Relaxed surfaces of ZrSTe2 (P21/m)

Miller indices refer to the conventional cell with roughly a = 5.7 Å, b = 3.8 Å, c = 9.8 Å, beta = 97.7°. A slab's termination, or an adsorbate's site, needn't be the most stable one. Unless it was free, the lattice is the bulk crystal's, which may come from another functional.

A (10-1) slab (6 S, 12 Te and 6 Zr atoms), relaxed in r2SCAN+D4:
24
Lattice="3.8254 0 0 0 10.5748 0 0 0 28.9704" pbc="T T F"
Te 0.956 7.689 7.574
Te 2.869 1.31 7.971
S 0.956 4.225 8.032
Zr 2.869 5.707 8.792
Zr 0.956 2.442 9.991
Te 0.956 7.427 10.319
Te 2.869 0.237 10.454
S 2.869 4.001 10.848
Te 0.956 5.904 13.038
S 0.956 2.149 13.053
Te 2.869 9.597 13.336
Zr 2.869 3.755 13.752
Zr 0.956 0.392 15.219
Te 0.956 5.125 15.634
S 2.869 1.998 15.917
Te 2.869 8.817 15.932
S 0.956 0.146 18.123
Te 0.956 3.91 18.516
Te 2.869 7.295 18.651
Zr 2.869 1.705 18.98
Zr 0.956 9.015 20.179
S 2.869 10.497 20.938
Te 0.956 2.837 20.999
Te 2.869 7.033 21.396

A (10-2) slab (6 S, 12 Te and 6 Zr atoms), relaxed in r2SCAN+D4:
24
Lattice="3.8254 0 0 0 13.8718 0 0 0 28.2345" pbc="T T F"
Te 2.869 4.509 7.843
S 0.956 7.117 9.025
Te 2.869 2.427 9.576
Te 0.956 10.522 9.792
Zr 0.956 4.672 10.128
Zr 2.869 8.242 10.243
S 2.869 5.839 11.481
Te 2.869 0.347 11.936
Te 0.956 9.336 12.282
S 0.956 3.349 12.803
Zr 2.869 4.6 14.044
Te 2.869 12.528 14.045
Zr 0.956 0.918 14.19
Te 0.956 6.861 14.19
S 2.869 2.169 15.431
Te 2.869 10.054 15.953
Te 0.956 5.171 16.299
S 0.956 13.551 16.754
Zr 0.956 11.148 17.991
Zr 2.869 0.846 18.106
Te 2.869 8.868 18.442
Te 0.956 3.09 18.658
S 2.869 12.273 19.21
Te 0.956 1.009 20.391
